Relaxed point defects in Sc4N2S3 (C2/m)

Each is one defect in a periodic cell, named by the atoms that it adds and removes. Nearby atoms may have rearranged, and its site needn't be the most stable one. Unless it was free, the lattice is the bulk crystal's, which may come from another functional.

One interstitial Sc atom (N12S18Sc25, charge +3), loosely relaxed in r2SCAN:
55
Lattice="5.6075 -3.5808 -7.2516 6.488 -3.5808 7.2414 0 -10.7425 0" pbc="T T T"
Sc 6.194 -14.35 -4.86
Sc 6.459 -10.723 -4.696
Sc 6.437 -7.179 -4.721
N 5.168 -12.528 -4.592
N 5.239 -8.954 -4.589
N 5.141 -5.397 -4.604
Sc 8.846 -14.327 -3.63
N 6.771 -14.337 -2.797
N 6.394 -7.164 -2.655
N 6.398 -10.755 -2.642
Sc 5.197 -5.423 -2.551
Sc 5.22 -12.508 -2.549
Sc 5.165 -8.948 -2.528
S 9.408 -16.047 -1.681
S 9.411 -12.614 -1.674
S 3.356 -10.768 -1.601
S 9.391 -8.965 -1.641
S 3.416 -3.561 -1.565
S 3.367 -7.182 -1.527
Sc 7.671 -10.742 -1.113
Sc 1.634 -8.993 -1.079
Sc 7.658 -7.174 -1.114
Sc 1.589 -1.803 -1.117
Sc 1.682 -5.342 -1.047
Sc 7.595 -14.343 -0.886
S 12.033 -7.167 -0.071
S 6.044 -12.539 -0.007
S 6.067 -8.954 0.001
S 6.025 -5.382 -0.016
S 0.058 -7.168 0.057
Sc 4.498 -10.733 0.874
Sc 10.408 -8.995 1.03
Sc 10.458 -16.084 1.066
Sc 10.504 -12.529 1.103
Sc 4.433 -7.163 1.1
Sc 4.421 -3.594 1.101
S 8.726 -7.154 1.51
S 8.738 -14.309 1.586
S 8.675 -10.774 1.554
S 2.701 -5.37 1.627
S 2.684 -9.033 1.669
S 2.683 -1.721 1.661
Sc 6.869 -12.569 2.535
Sc 6.892 -8.915 2.537
Sc 6.93 -5.388 2.515
N 5.697 -7.171 2.64
N 5.694 -3.583 2.629
N 5.33 -10.743 2.78
N 6.925 -12.55 4.579
N 6.949 -8.939 4.589
N 6.854 -5.382 4.576
Sc 5.655 -7.157 4.706
Sc 5.635 -3.614 4.683
Sc 5.896 -10.731 4.846
S 6.487 -7.167 7.239

One interstitial Sc atom (N12S18Sc25, charge +2, atomic moments summing to 0.7 μB), loosely relaxed in r2SCAN:
55
Lattice="5.6075 -3.5808 -7.2516 6.488 -3.5808 7.2414 0 -10.7425 0" pbc="T T T"
Sc 6.21 -14.346 -4.849
Sc 6.462 -10.726 -4.699
Sc 6.444 -7.177 -4.721
N 5.165 -12.52 -4.598
N 5.234 -8.954 -4.59
N 5.142 -5.402 -4.609
Sc 8.848 -14.33 -3.632
N 6.703 -14.334 -2.784
N 6.4 -7.163 -2.659
N 6.399 -10.752 -2.649
Sc 5.213 -5.404 -2.554
Sc 5.231 -12.521 -2.549
Sc 5.172 -8.949 -2.527
S 9.412 -16.052 -1.679
S 9.41 -12.608 -1.68
S 3.353 -10.769 -1.601
S 9.394 -8.967 -1.629
S 3.409 -3.564 -1.572
S 3.366 -7.178 -1.532
Sc 7.652 -10.751 -1.097
Sc 1.637 -8.993 -1.078
Sc 7.652 -7.168 -1.104
Sc 1.592 -1.804 -1.117
Sc 1.679 -5.343 -1.045
Sc 7.593 -14.326 -0.905
S 12.037 -7.167 -0.067
S 6.046 -12.54 -0.007
S 6.069 -8.947 -0.001
S 6.022 -5.388 -0.012
S 0.055 -7.168 0.053
Sc 4.5 -10.753 0.892
Sc 10.413 -8.992 1.029
Sc 10.456 -16.084 1.063
Sc 10.501 -12.53 1.104
Sc 4.439 -7.166 1.092
Sc 4.439 -3.584 1.085
S 8.727 -7.157 1.519
S 8.74 -14.308 1.586
S 8.683 -10.771 1.558
S 2.697 -5.369 1.615
S 2.68 -9.027 1.666
S 2.681 -1.727 1.666
Sc 6.86 -12.558 2.534
Sc 6.878 -8.933 2.539
Sc 6.922 -5.386 2.514
N 5.693 -7.172 2.646
N 5.693 -3.586 2.636
N 5.393 -10.745 2.769
N 6.927 -12.559 4.583
N 6.948 -8.934 4.594
N 6.859 -5.382 4.576
Sc 5.648 -7.159 4.707
Sc 5.631 -3.611 4.686
Sc 5.881 -10.734 4.834
S 6.487 -7.168 7.239

N in place of one Sc atom (N13S18Sc23, charge +2), loosely relaxed in r2SCAN:
54
Lattice="5.6075 -3.5808 -7.2516 6.488 -3.5808 7.2414 0 -10.7425 0" pbc="T T T"
S 5.621 -10.78 -7.169
S 5.615 -7.119 -7.171
Sc 6.681 -10.658 -4.733
Sc 6.675 -7.241 -4.74
N 5.39 -8.953 -4.625
N 5.108 -13.125 -4.498
N 5.126 -4.77 -4.505
N 5.536 -3.575 -4.056
N 6.248 -14.316 -2.885
N 6.394 -10.79 -2.701
N 6.373 -7.118 -2.712
Sc 5.179 -8.951 -2.576
Sc 5.096 -12.393 -2.433
Sc 5.086 -5.501 -2.444
S 9.382 -16.101 -1.624
S 9.393 -12.551 -1.598
S 3.348 -10.724 -1.607
S 9.395 -8.949 -1.616
S 3.333 -7.172 -1.612
S 3.356 -3.587 -1.571
Sc 7.634 -14.313 -1.301
Sc 7.667 -10.748 -1.106
Sc 7.646 -7.162 -1.121
Sc 1.599 -5.365 -1.088
Sc 1.605 -1.785 -1.056
Sc 1.59 -8.968 -1.037
S 6.122 -12.561 -0.063
S 6.108 -5.325 -0.087
S 6.071 -8.973 -0.049
Sc 10.472 -8.853 0.942
Sc 10.464 -16.199 0.954
Sc 10.545 -12.538 1.101
Sc 4.39 -10.737 1.138
Sc 4.507 -7.187 1.058
Sc 4.5 -3.55 1.075
S 8.717 -7.161 1.464
S 8.871 -14.363 1.642
S 8.862 -10.7 1.633
S 2.74 -8.892 1.57
S 2.79 -5.371 1.631
S 2.731 -1.839 1.568
Sc 6.973 -12.534 2.545
Sc 6.939 -8.968 2.527
Sc 6.957 -5.355 2.535
N 5.731 -10.749 2.626
N 5.745 -7.16 2.619
N 5.765 -3.568 2.624
N 6.877 -12.515 4.601
N 6.854 -8.953 4.612
N 6.872 -5.391 4.593
Sc 5.644 -10.75 4.682
Sc 5.642 -7.153 4.671
Sc 5.668 -3.579 4.699
S 6.503 -14.32 7.208

N in place of one Sc atom (N13S18Sc23, charge -2, atomic moments summing to 1.5 μB), loosely relaxed in r2SCAN:
54
Lattice="5.6075 -3.5808 -7.2516 6.488 -3.5808 7.2414 0 -10.7425 0" pbc="T T T"
Sc 6.55 -14.32 -4.772
Sc 6.509 -10.772 -4.765
Sc 6.498 -7.143 -4.78
N 5.259 -12.54 -4.633
N 5.263 -8.954 -4.641
N 5.239 -5.361 -4.646
N 6.436 -14.341 -2.71
N 6.431 -10.75 -2.69
N 6.423 -7.148 -2.709
Sc 5.206 -12.523 -2.569
Sc 5.204 -8.973 -2.58
Sc 5.208 -5.365 -2.595
S 3.251 -10.752 -1.949
S 3.34 -7.154 -1.654
S 3.346 -3.584 -1.658
S 9.374 -8.956 -1.617
S 9.403 -16.133 -1.521
S 9.394 -12.515 -1.546
Sc 7.623 -14.314 -1.111
Sc 7.588 -10.748 -1.064
Sc 1.657 -8.995 -1.119
Sc 7.601 -7.176 -1.11
Sc 1.601 -5.359 -1.116
Sc 1.636 -1.767 -1.125
S 6.082 -12.557 -0.052
S 6.076 -8.936 -0.054
S 6.023 -5.37 -0.038
Sc 4.412 -7.254 1.02
Sc 4.411 -3.48 1.024
Sc 10.505 -16.116 1.068
Sc 10.501 -12.524 1.066
Sc 10.497 -8.95 1.052
S 2.608 -1.839 1.444
S 2.621 -8.906 1.45
S 2.727 -5.371 1.516
S 8.751 -14.337 1.575
S 8.754 -10.737 1.608
S 8.762 -7.153 1.62
Sc 6.933 -12.616 2.496
N 5.764 -10.749 2.52
Sc 6.92 -8.875 2.481
Sc 6.851 -5.369 2.506
N 5.656 -7.17 2.616
N 5.655 -3.57 2.621
N 4.568 -10.762 2.945
N 6.834 -12.539 4.568
N 6.85 -8.944 4.558
N 6.816 -5.382 4.565
Sc 5.599 -7.158 4.687
Sc 5.604 -3.577 4.692
Sc 5.647 -10.754 4.789
S 6.488 -10.733 7.227
S 6.461 -7.167 7.198
S 6.48 -3.586 7.205

N in place of one Sc atom (N13S18Sc23, charge -4), loosely relaxed in r2SCAN:
54
Lattice="5.6075 -3.5808 -7.2516 6.488 -3.5808 7.2414 0 -10.7425 0" pbc="T T T"
Sc 6.422 -14.284 -4.75
Sc 6.49 -10.726 -4.779
Sc 6.408 -7.148 -4.767
N 5.198 -12.495 -4.616
N 5.195 -8.955 -4.633
N 5.124 -5.344 -4.593
N 6.398 -14.322 -2.699
N 6.423 -10.724 -2.704
N 6.389 -7.146 -2.711
Sc 5.185 -8.961 -2.56
Sc 5.187 -12.499 -2.546
Sc 5.17 -5.347 -2.541
S 3.273 -10.747 -1.866
S 9.378 -12.541 -1.666
S 3.334 -3.557 -1.656
S 9.399 -16.143 -1.562
S 9.394 -8.946 -1.64
S 3.344 -7.151 -1.603
Sc 7.615 -14.337 -1.116
Sc 7.608 -10.719 -1.099
Sc 7.586 -7.162 -1.113
Sc 1.583 -5.357 -1.1
Sc 1.641 -1.798 -1.104
Sc 1.674 -8.979 -1.026
S 6.188 -12.529 -0.087
S 6.077 -8.916 -0.077
S 12.038 -10.755 -0.049
S 12.063 -7.146 -0.028
S 6.069 -5.373 -0.048
Sc 10.488 -16.099 1.043
Sc 10.49 -12.536 1.028
Sc 10.466 -8.939 1.046
Sc 4.405 -7.164 1.069
S 8.767 -14.342 1.521
Sc 4.521 -2.73 1.522
S 2.31 -1.742 1.454
S 8.805 -10.735 1.557
S 2.648 -8.907 1.569
S 8.757 -7.151 1.557
S 2.716 -5.279 1.574
N 5.836 -10.665 2.545
Sc 6.897 -9 2.486
Sc 6.89 -5.405 2.511
Sc 7.06 -12.533 2.581
N 5.065 -11.775 2.606
N 5.655 -7.165 2.618
N 5.828 -3.669 2.712
N 6.948 -12.536 4.645
Sc 5.59 -10.861 4.598
N 6.882 -8.923 4.573
N 6.858 -5.428 4.596
Sc 5.636 -7.198 4.668
Sc 5.698 -3.604 4.712
S 6.455 -10.732 7.189

N in place of one Sc atom (N13S18Sc23, charge +1, atomic moments summing to 0.7 μB), loosely relaxed in r2SCAN:
54
Lattice="5.6075 -3.5808 -7.2516 6.488 -3.5808 7.2414 0 -10.7425 0" pbc="T T T"
S 5.621 -10.773 -7.181
S 5.614 -7.13 -7.178
Sc 6.66 -10.679 -4.731
Sc 6.658 -7.225 -4.743
N 5.377 -8.957 -4.629
N 5.115 -13.109 -4.5
N 5.131 -4.782 -4.507
N 5.588 -3.573 -4.073
N 6.276 -14.313 -2.875
N 6.402 -10.782 -2.698
N 6.38 -7.121 -2.712
Sc 5.187 -8.955 -2.581
Sc 5.102 -12.418 -2.453
Sc 5.094 -5.478 -2.465
S 9.395 -16.105 -1.619
S 9.405 -12.544 -1.594
S 3.353 -10.724 -1.615
S 9.41 -8.95 -1.609
S 3.337 -7.168 -1.624
S 3.353 -3.59 -1.565
Sc 7.602 -14.315 -1.312
Sc 7.67 -10.751 -1.105
Sc 7.653 -7.157 -1.124
Sc 1.593 -5.365 -1.086
Sc 1.589 -8.97 -1.035
Sc 1.603 -1.785 -1.043
S 6.114 -12.544 -0.053
S 6.093 -5.338 -0.068
S 6.069 -8.973 -0.049
Sc 10.489 -16.199 1.014
Sc 10.502 -8.856 1.01
Sc 10.541 -12.538 1.091
Sc 4.398 -10.738 1.124
Sc 4.502 -7.195 1.056
Sc 4.492 -3.542 1.071
S 8.701 -7.163 1.447
S 8.852 -14.35 1.644
S 8.835 -10.71 1.614
S 2.734 -8.902 1.556
S 2.777 -5.374 1.64
S 2.727 -1.827 1.564
Sc 6.962 -12.533 2.542
Sc 6.934 -8.966 2.523
Sc 6.955 -5.357 2.536
N 5.72 -10.745 2.631
N 5.734 -7.162 2.624
N 5.754 -3.572 2.625
N 6.88 -12.513 4.596
N 6.859 -8.953 4.604
N 6.879 -5.391 4.592
Sc 5.639 -10.752 4.685
Sc 5.645 -7.152 4.674
Sc 5.67 -3.578 4.703
S 6.509 -14.32 7.196

N in place of one Sc atom (N13S18Sc23, charge -1, atomic moments summing to 0.7 μB), loosely relaxed in r2SCAN:
54
Lattice="5.6075 -3.5808 -7.2516 6.488 -3.5808 7.2414 0 -10.7425 0" pbc="T T T"
Sc 6.55 -14.32 -4.766
Sc 6.52 -10.766 -4.754
Sc 6.511 -7.15 -4.765
N 5.268 -12.536 -4.633
N 5.267 -8.955 -4.639
N 5.25 -5.366 -4.644
N 6.436 -14.334 -2.7
N 6.431 -10.755 -2.681
N 6.425 -7.155 -2.696
Sc 5.198 -12.521 -2.567
Sc 5.206 -8.976 -2.575
Sc 5.212 -5.367 -2.59
S 3.253 -10.739 -1.938
S 3.351 -7.156 -1.658
S 3.342 -3.59 -1.659
S 9.399 -12.519 -1.556
S 9.382 -8.957 -1.605
S 9.409 -16.129 -1.539
Sc 7.627 -14.315 -1.106
Sc 7.595 -10.746 -1.064
Sc 1.666 -8.98 -1.133
Sc 7.614 -7.171 -1.106
Sc 1.613 -5.372 -1.131
Sc 1.648 -1.761 -1.128
S 6.077 -12.544 -0.02
S 6.081 -8.944 -0.023
S 6.037 -5.372 -0.037
Sc 4.41 -7.24 1.01
Sc 4.413 -3.503 1.013
Sc 10.529 -16.12 1.067
Sc 10.507 -12.521 1.076
Sc 10.51 -8.959 1.058
S 2.632 -8.912 1.441
S 2.725 -5.371 1.514
S 2.626 -1.838 1.45
S 8.762 -14.346 1.576
S 8.72 -10.738 1.63
S 8.773 -7.149 1.62
Sc 6.985 -12.695 2.479
N 5.541 -10.734 2.532
Sc 6.976 -8.802 2.471
Sc 6.861 -5.373 2.503
N 5.674 -7.178 2.612
N 5.675 -3.566 2.618
N 4.414 -10.747 2.911
N 6.829 -12.51 4.529
N 6.845 -8.973 4.526
N 6.816 -5.382 4.564
Sc 5.599 -7.152 4.689
Sc 5.601 -3.582 4.693
Sc 5.648 -10.75 4.81
S 6.491 -14.323 7.197
S 6.493 -10.732 7.22
S 6.474 -7.174 7.196

N in place of one Sc atom (N13S18Sc23, charge -3, atomic moments summing to 0.7 μB), loosely relaxed in r2SCAN:
54
Lattice="5.6075 -3.5808 -7.2516 6.488 -3.5808 7.2414 0 -10.7425 0" pbc="T T T"
Sc 6.513 -14.308 -4.758
Sc 6.502 -10.76 -4.761
Sc 6.47 -7.131 -4.768
N 5.239 -12.52 -4.621
N 5.246 -8.95 -4.632
N 5.204 -5.348 -4.625
N 6.426 -14.327 -2.696
N 6.431 -10.736 -2.686
N 6.417 -7.133 -2.7
Sc 5.195 -12.508 -2.559
Sc 5.201 -8.959 -2.567
Sc 5.198 -5.351 -2.574
S 3.268 -10.735 -1.908
S 9.381 -12.513 -1.622
S 9.384 -8.945 -1.623
S 3.353 -7.146 -1.63
S 3.359 -3.567 -1.615
S 9.402 -16.123 -1.507
Sc 7.62 -14.312 -1.097
Sc 7.589 -10.728 -1.062
Sc 1.654 -8.968 -1.103
Sc 7.607 -7.158 -1.102
Sc 1.6 -5.357 -1.094
Sc 1.644 -1.758 -1.102
S 6.091 -12.537 -0.06
S 6.086 -8.914 -0.059
S 12.062 -10.74 -0.04
S 6.023 -5.352 -0.028
Sc 10.49 -16.092 1.064
Sc 10.494 -12.521 1.068
Sc 10.485 -8.94 1.05
Sc 4.425 -7.24 1.06
Sc 4.431 -3.396 1.125
S 2.654 -8.925 1.543
S 2.534 -1.814 1.461
S 8.743 -14.32 1.562
S 8.777 -10.729 1.584
S 8.771 -7.14 1.597
S 2.731 -5.344 1.558
Sc 6.872 -12.526 2.483
Sc 6.928 -8.92 2.512
Sc 6.884 -5.375 2.517
N 5.782 -10.586 2.572
N 5.667 -7.146 2.625
N 5.691 -3.654 2.647
N 4.956 -11.563 2.81
N 6.884 -12.514 4.582
N 6.893 -8.887 4.587
N 6.846 -5.377 4.59
Sc 5.588 -10.747 4.699
Sc 5.632 -7.151 4.685
Sc 5.64 -3.565 4.685
S 6.481 -14.307 7.215
S 6.473 -10.724 7.213

S in place of one Sc atom (N12S19Sc23, charge +1), loosely relaxed in r2SCAN:
54
Lattice="5.6075 -3.5808 -7.2516 6.488 -3.5808 7.2414 0 -10.7425 0" pbc="T T T"
S 5.604 -10.767 -7.205
S 5.602 -7.135 -7.205
Sc 6.585 -10.72 -4.729
Sc 6.581 -7.181 -4.733
N 5.331 -8.953 -4.622
N 5.167 -12.9 -4.534
N 5.17 -4.995 -4.537
S 6.083 -14.321 -4.361
N 6.349 -14.318 -2.715
N 6.39 -10.783 -2.689
N 6.372 -7.125 -2.696
Sc 5.179 -8.953 -2.568
Sc 5.114 -12.474 -2.464
Sc 5.104 -5.427 -2.47
S 9.383 -16.108 -1.618
S 9.393 -12.537 -1.593
S 3.343 -10.736 -1.625
S 9.388 -8.951 -1.617
S 3.334 -7.156 -1.62
S 3.339 -3.593 -1.579
Sc 7.671 -14.316 -1.12
Sc 7.644 -10.745 -1.106
Sc 1.593 -8.965 -1.053
Sc 7.635 -7.162 -1.118
Sc 1.587 -5.372 -1.077
Sc 1.6 -1.783 -1.052
S 6.089 -12.535 -0.023
S 6.059 -8.966 -0.04
S 6.083 -5.352 -0.036
Sc 10.483 -16.178 0.998
Sc 10.479 -8.889 0.994
Sc 10.528 -12.527 1.082
Sc 4.395 -10.735 1.116
Sc 4.477 -7.169 1.065
Sc 4.474 -3.568 1.081
S 2.742 -8.88 1.543
S 8.722 -7.162 1.486
S 2.741 -1.849 1.545
S 8.819 -14.345 1.591
S 8.818 -10.712 1.627
S 2.734 -5.371 1.634
Sc 6.935 -12.531 2.542
Sc 6.917 -8.96 2.53
Sc 6.939 -5.365 2.54
N 5.705 -10.74 2.633
N 5.72 -7.158 2.63
N 5.737 -3.577 2.633
N 6.867 -12.517 4.597
N 6.85 -8.953 4.607
N 6.867 -5.387 4.597
Sc 5.632 -10.746 4.688
Sc 5.637 -7.152 4.683
Sc 5.654 -3.581 4.701
S 6.492 -14.321 7.198

S in place of one Sc atom (N12S19Sc23, charge +3), loosely relaxed in r2SCAN:
54
Lattice="5.6075 -3.5808 -7.2516 6.488 -3.5808 7.2414 0 -10.7425 0" pbc="T T T"
S 5.622 -10.769 -7.187
S 5.621 -7.128 -7.192
Sc 6.638 -10.674 -4.732
Sc 6.64 -7.24 -4.745
N 5.363 -8.958 -4.62
N 5.157 -4.927 -4.557
N 5.15 -12.941 -4.55
S 5.674 -3.564 -4.114
N 6.357 -14.312 -2.749
N 6.393 -10.779 -2.68
N 6.374 -7.127 -2.698
Sc 5.169 -8.952 -2.564
Sc 5.106 -12.331 -2.355
Sc 5.092 -5.557 -2.376
S 9.376 -16.108 -1.641
S 9.394 -12.536 -1.602
S 3.337 -10.718 -1.619
S 9.389 -8.951 -1.644
S 3.333 -7.18 -1.61
S 3.384 -3.586 -1.598
Sc 7.672 -10.737 -1.087
Sc 7.643 -7.175 -1.107
Sc 1.605 -5.364 -1.096
Sc 1.61 -1.793 -1.069
Sc 7.754 -14.302 -1.025
Sc 1.582 -8.964 -1.043
S 6.095 -5.351 -0.059
S 6.103 -12.538 -0.03
S 6.063 -8.968 -0.04
Sc 10.423 -16.167 0.828
Sc 10.412 -8.903 0.83
Sc 10.553 -12.522 1.082
Sc 4.484 -7.194 1.084
Sc 4.478 -3.562 1.088
Sc 4.376 -10.731 1.157
S 8.816 -14.342 1.527
S 8.751 -7.158 1.477
S 8.842 -10.713 1.61
S 2.71 -8.901 1.571
S 2.757 -5.377 1.623
S 2.716 -1.845 1.555
Sc 6.941 -8.968 2.525
Sc 6.952 -5.371 2.536
Sc 6.948 -12.52 2.551
N 5.723 -10.741 2.632
N 5.747 -7.165 2.622
N 5.763 -3.576 2.615
N 6.869 -12.514 4.601
N 6.859 -8.955 4.607
N 6.874 -5.392 4.588
Sc 5.641 -10.74 4.683
Sc 5.65 -7.161 4.671
Sc 5.669 -3.584 4.679
S 6.48 -3.585 7.182

S in place of one Sc atom (N12S19Sc23, charge -1), loosely relaxed in r2SCAN:
54
Lattice="5.6075 -3.5808 -7.2516 6.488 -3.5808 7.2414 0 -10.7425 0" pbc="T T T"
Sc 6.482 -14.323 -4.732
Sc 6.482 -10.742 -4.716
Sc 6.477 -7.174 -4.726
N 5.254 -12.531 -4.614
N 5.25 -8.959 -4.613
N 5.237 -5.37 -4.627
N 6.409 -14.335 -2.683
N 6.412 -10.747 -2.659
N 6.406 -7.158 -2.674
Sc 5.191 -5.371 -2.569
Sc 5.183 -12.518 -2.536
Sc 5.182 -8.971 -2.534
S 3.247 -10.744 -1.912
S 9.4 -16.124 -1.564
S 9.4 -12.521 -1.577
S 9.385 -8.961 -1.619
S 3.34 -7.159 -1.635
S 3.34 -3.589 -1.636
Sc 1.629 -8.984 -1.152
Sc 7.624 -14.312 -1.106
Sc 7.594 -10.745 -1.051
Sc 7.62 -7.184 -1.096
Sc 1.596 -5.374 -1.107
Sc 1.63 -1.762 -1.142
S 6.084 -12.556 -0.029
S 6.085 -8.937 -0.025
S 0.016 -7.168 -0.021
S 6.036 -5.373 -0.025
Sc 10.516 -8.953 1.047
Sc 4.459 -7.215 1.027
Sc 4.453 -3.532 1.026
Sc 10.523 -16.112 1.066
Sc 10.52 -12.527 1.064
S 2.643 -8.891 1.534
S 2.73 -5.378 1.547
S 2.616 -1.876 1.515
S 8.771 -14.336 1.568
S 8.783 -10.74 1.604
S 8.783 -7.15 1.606
S 4.256 -10.747 2.243
Sc 6.978 -12.609 2.492
Sc 6.979 -8.875 2.495
Sc 6.898 -5.369 2.511
N 5.821 -10.731 2.645
N 5.69 -7.17 2.616
N 5.684 -3.567 2.616
N 6.826 -12.534 4.554
N 6.852 -8.944 4.564
N 6.825 -5.377 4.565
Sc 5.591 -10.74 4.727
Sc 5.613 -7.158 4.688
Sc 5.607 -3.578 4.686
S 6.5 -14.322 7.211
S 6.497 -7.16 7.216

S in place of one Sc atom (N12S19Sc23, charge -3), loosely relaxed in r2SCAN:
54
Lattice="5.6075 -3.5808 -7.2516 6.488 -3.5808 7.2414 0 -10.7425 0" pbc="T T T"
Sc 6.497 -14.317 -4.77
Sc 6.496 -10.756 -4.767
Sc 6.414 -7.171 -4.758
N 5.242 -12.524 -4.628
N 5.218 -8.976 -4.628
N 5.172 -5.356 -4.619
N 6.428 -14.343 -2.717
N 6.43 -10.742 -2.692
N 6.397 -7.152 -2.695
Sc 5.207 -12.518 -2.562
Sc 5.193 -8.982 -2.553
Sc 5.19 -5.358 -2.573
S 3.267 -10.75 -1.896
S 9.398 -12.532 -1.653
S 9.378 -8.945 -1.639
S 3.341 -7.154 -1.638
S 3.371 -3.564 -1.61
S 9.413 -16.146 -1.499
Sc 7.646 -14.333 -1.137
Sc 7.613 -10.742 -1.079
Sc 1.648 -8.983 -1.102
Sc 7.593 -7.169 -1.103
Sc 1.613 -5.345 -1.075
Sc 1.628 -1.774 -1.125
S 6.161 -12.568 -0.093
S 12.045 -10.755 -0.051
S 6.093 -8.932 -0.042
S 6.027 -5.352 -0.035
Sc 10.498 -12.541 1.04
Sc 10.493 -8.944 1.032
Sc 4.423 -7.231 1.049
Sc 10.503 -16.093 1.053
Sc 4.439 -3.314 1.148
S 2.381 -1.907 1.417
S 8.816 -10.74 1.536
S 2.61 -8.885 1.485
S 8.753 -14.327 1.558
S 8.793 -7.128 1.589
S 2.738 -5.332 1.561
S 4.587 -11.37 2.437
Sc 6.914 -12.546 2.504
Sc 7.007 -8.836 2.523
Sc 6.884 -5.375 2.506
N 5.674 -7.158 2.619
N 5.709 -3.665 2.639
N 6.088 -10.617 2.652
N 6.857 -12.56 4.586
N 6.908 -8.864 4.605
N 6.837 -5.389 4.577
Sc 5.654 -10.762 4.671
Sc 5.62 -7.158 4.687
Sc 5.628 -3.587 4.68
S 6.482 -10.727 7.196
S 6.474 -3.575 7.206

S in place of one Sc atom (N12S19Sc23, charge +2, atomic moments summing to 0.7 μB), loosely relaxed in r2SCAN:
54
Lattice="5.6075 -3.5808 -7.2516 6.488 -3.5808 7.2414 0 -10.7425 0" pbc="T T T"
S 5.614 -10.767 -7.196
S 5.618 -7.131 -7.198
Sc 6.607 -10.711 -4.728
Sc 6.61 -7.211 -4.738
N 5.354 -8.958 -4.618
N 5.16 -12.919 -4.533
N 5.155 -4.953 -4.538
S 5.913 -14.312 -4.263
N 6.353 -14.315 -2.731
N 6.387 -10.786 -2.682
N 6.37 -7.121 -2.698
Sc 5.173 -8.952 -2.564
Sc 5.107 -12.41 -2.415
Sc 5.097 -5.482 -2.427
S 9.384 -16.108 -1.616
S 9.392 -12.539 -1.589
S 3.343 -10.732 -1.617
S 9.385 -8.949 -1.621
S 3.339 -7.165 -1.609
S 3.358 -3.584 -1.585
Sc 7.715 -14.311 -1.082
Sc 7.654 -10.743 -1.095
Sc 1.591 -8.966 -1.055
Sc 7.636 -7.164 -1.111
Sc 1.599 -5.368 -1.091
Sc 1.603 -1.786 -1.066
S 6.09 -5.349 -0.052
S 6.096 -12.541 -0.028
S 6.059 -8.964 -0.038
Sc 10.453 -16.172 0.92
Sc 10.444 -8.904 0.917
Sc 10.543 -12.521 1.089
Sc 4.386 -10.736 1.137
Sc 4.48 -7.176 1.076
Sc 4.475 -3.57 1.083
S 8.818 -14.339 1.549
S 2.73 -8.892 1.55
S 8.741 -7.16 1.482
S 2.728 -1.847 1.547
S 8.827 -10.717 1.622
S 2.738 -5.375 1.629
Sc 6.941 -12.526 2.543
Sc 6.931 -8.963 2.528
Sc 6.946 -5.367 2.532
N 5.715 -10.74 2.633
N 5.734 -7.16 2.627
N 5.749 -3.576 2.622
N 6.866 -12.517 4.596
N 6.852 -8.952 4.607
N 6.867 -5.39 4.588
Sc 5.637 -10.743 4.686
Sc 5.64 -7.155 4.679
Sc 5.658 -3.582 4.687
S 6.477 -3.583 7.186

S in place of one Sc atom (N12S19Sc23, charge -2, atomic moments summing to 0.7 μB), loosely relaxed in r2SCAN:
54
Lattice="5.6075 -3.5808 -7.2516 6.488 -3.5808 7.2414 0 -10.7425 0" pbc="T T T"
Sc 6.505 -14.309 -4.768
Sc 6.512 -10.759 -4.755
Sc 6.44 -7.169 -4.759
N 5.252 -12.523 -4.63
N 5.242 -8.966 -4.629
N 5.202 -5.357 -4.629
N 6.43 -14.336 -2.711
N 6.431 -10.743 -2.686
N 6.408 -7.15 -2.695
Sc 5.204 -12.516 -2.564
Sc 5.196 -8.976 -2.557
Sc 5.198 -5.358 -2.579
S 3.251 -10.742 -1.93
S 9.403 -12.533 -1.636
S 9.38 -8.946 -1.635
S 3.345 -7.149 -1.628
S 3.361 -3.568 -1.64
S 9.416 -16.132 -1.512
Sc 7.634 -14.325 -1.124
Sc 7.61 -10.74 -1.077
Sc 1.651 -8.978 -1.117
Sc 7.599 -7.168 -1.099
Sc 1.631 -5.341 -1.077
Sc 1.631 -1.766 -1.149
S 6.135 -12.552 -0.078
S 12.054 -10.754 -0.054
S 6.096 -8.94 -0.038
S 6.028 -5.349 -0.032
Sc 10.505 -8.943 1.035
Sc 4.432 -7.234 1.043
Sc 10.51 -16.099 1.059
Sc 10.503 -12.529 1.057
Sc 4.453 -3.368 1.111
S 2.422 -1.88 1.367
S 2.643 -8.91 1.489
S 8.76 -14.325 1.554
S 8.794 -10.73 1.567
S 8.784 -7.139 1.589
S 2.747 -5.336 1.551
Sc 6.927 -12.567 2.492
S 4.515 -11.456 2.522
Sc 6.975 -8.843 2.51
Sc 6.896 -5.377 2.502
N 5.919 -10.635 2.625
N 5.686 -7.166 2.622
N 5.72 -3.644 2.636
N 6.843 -12.513 4.566
N 6.898 -8.912 4.59
N 6.826 -5.39 4.568
Sc 5.613 -7.15 4.69
Sc 5.627 -3.589 4.684
Sc 5.665 -10.702 4.762
S 6.48 -14.309 7.197
S 6.504 -10.724 7.217
